Relaxed surfaces of Zr5SiSb3 (P63/mcm)

Miller indices refer to the conventional cell with roughly a = 8.6 Å, c = 5.8 Å. A slab's termination, or an adsorbate's site, needn't be the most stable one. Unless it was free, the lattice is the bulk crystal's, which may come from another functional.

A (10-10) slab with Sb12Zr12 beyond the crystal's formula (Sb18Si2Zr22), relaxed in r2SCAN+rVV10:
42
Lattice="5.8167 0 0 0 8.6163 0 0 0 29.9239" pbc="T T F"
Sb 0 0 6.846
Sb 2.908 0 6.846
Sb 1.454 3.346 7.517
Sb 4.363 5.27 7.517
Zr 4.363 2.324 7.707
Zr 1.454 6.293 7.707
Zr 1.454 1.068 9.356
Zr 4.363 7.549 9.356
Zr 0 4.308 10.045
Zr 2.908 4.308 10.045
Sb 4.363 1.665 10.446
Sb 1.454 6.951 10.446
Sb 1.454 2.582 11.995
Sb 4.363 6.034 11.995
Zr 0 0 12.491
Zr 2.908 0 12.491
Zr 4.363 3.182 13.02
Zr 1.454 5.434 13.02
Sb 4.363 0.91 14.962
Zr 1.454 2.062 14.962
Si 0 4.308 14.962
Si 2.908 4.308 14.962
Zr 4.363 6.555 14.962
Sb 1.454 7.707 14.962
Zr 4.363 3.182 16.904
Zr 1.454 5.434 16.904
Zr 0 0 17.433
Zr 2.908 0 17.433
Sb 1.454 2.582 17.929
Sb 4.363 6.034 17.929
Sb 4.363 1.665 19.478
Sb 1.454 6.951 19.478
Zr 0 4.308 19.879
Zr 2.908 4.308 19.879
Zr 1.454 1.068 20.568
Zr 4.363 7.549 20.568
Zr 4.363 2.324 22.217
Zr 1.454 6.293 22.217
Sb 1.454 3.346 22.407
Sb 4.363 5.27 22.407
Sb 0 0 23.078
Sb 2.908 0 23.078

A (10-10) slab with Sb16Zr14 beyond the crystal's formula (Sb34Si6Zr44), relaxed in r2SCAN+rVV10:
84
Lattice="5.8167 0 0 0 17.2327 0 0 0 29.9239" pbc="T T F"
Sb 0 0 6.806
Sb 0 8.616 6.841
Sb 2.908 8.616 6.858
Si 2.908 0 7.297
Sb 1.449 3.286 7.496
Sb 4.327 5.224 7.513
Sb 1.489 12.009 7.513
Sb 4.367 13.947 7.496
Zr 4.311 2.228 7.693
Zr 1.437 6.267 7.684
Zr 4.38 10.966 7.684
Zr 1.506 15.005 7.693
Zr 4.362 7.538 9.339
Zr 1.455 9.695 9.339
Zr 1.433 1.063 9.402
Zr 4.384 16.169 9.402
Zr 2.889 4.291 10.034
Zr 5.807 4.3 10.024
Zr 0.009 12.933 10.024
Zr 2.927 12.942 10.034
Sb 1.449 6.947 10.422
Sb 4.368 10.286 10.422
Sb 4.35 1.668 10.469
Sb 1.467 15.564 10.469
Sb 1.442 2.585 12.008
Sb 4.357 6.028 11.978
Sb 1.459 11.205 11.978
Sb 4.375 14.647 12.008
Zr 0 0 12.524
Zr 2.908 0 12.513
Zr 0 8.616 12.47
Zr 2.908 8.616 12.469
Zr 4.361 3.18 13.026
Zr 1.452 5.434 13.008
Zr 4.365 11.799 13.008
Zr 1.456 14.053 13.026
Zr 4.362 6.556 14.945
Sb 1.455 7.706 14.94
Sb 4.362 9.527 14.94
Zr 1.455 10.677 14.945
Sb 4.362 0.911 14.984
Zr 1.455 2.06 14.979
Si 0 4.308 14.962
Si 2.908 4.308 14.962
Si 0 12.925 14.962
Si 2.908 12.925 14.962
Zr 4.362 15.172 14.979
Sb 1.455 16.322 14.984
Zr 4.365 3.183 16.916
Zr 1.456 5.437 16.897
Zr 4.361 11.796 16.897
Zr 1.452 14.05 16.916
Zr 0 8.616 17.4
Zr 2.908 8.616 17.411
Zr 0 0 17.454
Zr 2.908 0 17.455
Sb 1.459 2.589 17.946
Sb 4.375 6.031 17.916
Sb 1.442 11.202 17.916
Sb 4.357 14.644 17.946
Sb 4.368 1.67 19.502
Sb 1.467 6.948 19.455
Sb 4.35 10.285 19.455
Sb 1.449 15.563 19.502
Zr 0.009 4.317 19.9
Zr 2.927 4.325 19.889
Zr 2.889 12.907 19.889
Zr 5.807 12.916 19.9
Zr 4.384 7.553 20.522
Zr 1.433 9.68 20.522
Zr 1.455 1.078 20.585
Zr 4.362 16.154 20.585
Zr 4.38 2.349 22.24
Zr 1.506 6.388 22.231
Zr 4.311 10.844 22.231
Zr 1.437 14.883 22.24
Sb 1.489 3.392 22.411
Sb 4.367 5.33 22.428
Sb 1.449 11.902 22.428
Sb 4.327 13.84 22.411
Si 2.908 8.616 22.627
Sb 0 0 23.083
Sb 2.908 0 23.066
Sb 0 8.616 23.117
